Relaxed point defects in Se5Li8Sr2Sb2Al2 (R-3m)

Each is one defect in a periodic cell, named by the atoms that it adds and removes. Nearby atoms may have rearranged, and its site needn't be the most stable one. Unless it was free, the lattice is the bulk crystal's, which may come from another functional.

One Se vacancy (Al14Li56Sb14Se34Sr14), relaxed in r2SCAN:
132
Lattice="-10.7849 -3.736 0 19.4129 -3.736 0 2.157 1.2453 26.6249" pbc="T T T"
Li 6.471 -6.235 0.831
Li 10.783 -6.228 0.836
Li -4.307 -2.486 0.831
Li -0.007 -2.487 0.831
Li 4.314 -2.491 0.841
Li 8.628 -2.488 0.836
Li 12.944 -2.492 0.836
Li -6.47 -3.736 2.577
Li -2.157 -3.733 2.571
Li 2.156 -3.736 2.577
Li 6.471 -3.737 2.577
Li 10.785 -3.736 2.577
Li 15.101 -3.738 2.57
Li -0.002 -0.002 2.571
Se 6.471 -6.228 3.418
Se 10.783 -6.228 3.419
Se -4.313 -2.49 3.418
Se -0.001 -2.49 3.418
Se 4.314 -2.491 3.423
Se 8.628 -2.489 3.419
Se 12.943 -2.492 3.419
Li 0 -4.981 4.267
Li 4.314 -4.983 4.268
Li 8.628 -4.982 4.267
Li 12.942 -4.982 4.267
Li -2.157 -1.246 4.268
Li 2.156 -1.245 4.268
Li 6.472 -1.245 4.269
Li 6.471 -6.228 6
Li 10.784 -6.227 6
Li -4.314 -2.491 6
Li -0.001 -2.491 6
Li 4.314 -2.491 6.001
Li 8.628 -2.491 6
Li 12.942 -2.492 6
Se 0 -4.982 6.858
Se 4.314 -4.982 6.859
Se 8.628 -4.982 6.858
Se 12.942 -4.982 6.858
Se -2.157 -1.246 6.859
Se 2.157 -1.246 6.859
Se 6.471 -1.245 6.859
Sr -6.471 -3.736 8.719
Sr -2.157 -3.737 8.719
Sr 2.157 -3.737 8.719
Sr 6.47 -3.737 8.719
Sr 10.784 -3.736 8.718
Sr 15.099 -3.737 8.719
Sr 0 -0.001 8.718
Sb 6.47 -6.227 10.958
Sb 10.785 -6.227 10.957
Sb -4.314 -2.492 10.958
Sb 0 -2.492 10.958
Sb 4.314 -2.491 10.958
Sb 8.627 -2.492 10.958
Sb 12.942 -2.492 10.957
Al 0.001 -4.983 12.037
Al 4.315 -4.982 12.036
Al 8.629 -4.982 12.036
Al 12.944 -4.982 12.037
Al -2.155 -1.246 12.036
Al 2.159 -1.245 12.036
Al 6.473 -1.246 12.038
Al 4.311 -4.98 14.591
Al 8.625 -4.981 14.591
Al 12.942 -4.98 14.591
Al -2.158 -1.246 14.591
Al 2.156 -1.244 14.591
Al 6.47 -1.245 14.593
Al 10.783 -1.246 14.591
Sb -2.156 -3.736 15.671
Sb 2.155 -3.733 15.669
Sb 6.47 -3.736 15.671
Sb 10.784 -3.738 15.669
Sb 15.102 -3.735 15.669
Sb 0 0.001 15.668
Sb 4.314 0.002 15.671
Sr 10.779 -6.23 17.913
Sr -4.31 -2.488 17.909
Sr 0 -2.482 17.913
Sr 4.311 -2.488 17.909
Sr 8.628 -2.494 17.909
Sr 12.942 -2.49 17.903
Sr 17.263 -2.494 17.913
Se 4.312 -4.979 19.762
Se 8.628 -4.993 19.78
Se 12.945 -4.98 19.762
Se -2.147 -1.239 19.78
Se 2.147 -1.239 19.78
Se 6.471 -1.245 19.764
Se 10.785 -1.248 19.762
Li -2.153 -3.735 20.62
Li 2.153 -3.734 20.619
Li 6.47 -3.739 20.62
Li 10.787 -3.74 20.619
Li 15.103 -3.732 20.619
Li 4.311 0.003 20.62
Li 0 0.001 20.685
Li 4.312 -4.979 22.345
Li 12.945 -4.98 22.345
Li 6.471 -1.245 22.347
Li 10.785 -1.248 22.345
Li 8.629 -4.957 22.358
Li -2.178 -1.258 22.358
Li 2.178 -1.257 22.358
Se -2.157 -3.736 23.195
Se 2.158 -3.735 23.194
Se 6.471 -3.737 23.195
Se 10.785 -3.735 23.194
Se 15.1 -3.736 23.194
Se 4.314 0 23.195
Li 10.804 -6.215 24.027
Li -4.316 -2.492 24.042
Li -0.001 -2.513 24.027
Li 4.316 -2.492 24.042
Li 8.628 -2.488 24.042
Li 12.942 -2.49 24.039
Li 17.238 -2.48 24.026
Li 0 0 25.708
Li -2.158 -3.733 25.775
Li 2.157 -3.733 25.774
Li 6.474 -3.737 25.775
Li 10.783 -3.737 25.774
Li 15.101 -3.737 25.774
Li 4.312 -0.002 25.775
Se -4.315 -2.491 26.62
Se 0 -2.482 26.602
Se 4.314 -2.492 26.62
Se 8.629 -2.49 26.62
Se 12.942 -2.491 26.618
Se 17.263 -2.495 26.602
Se 2.15 1.241 26.602
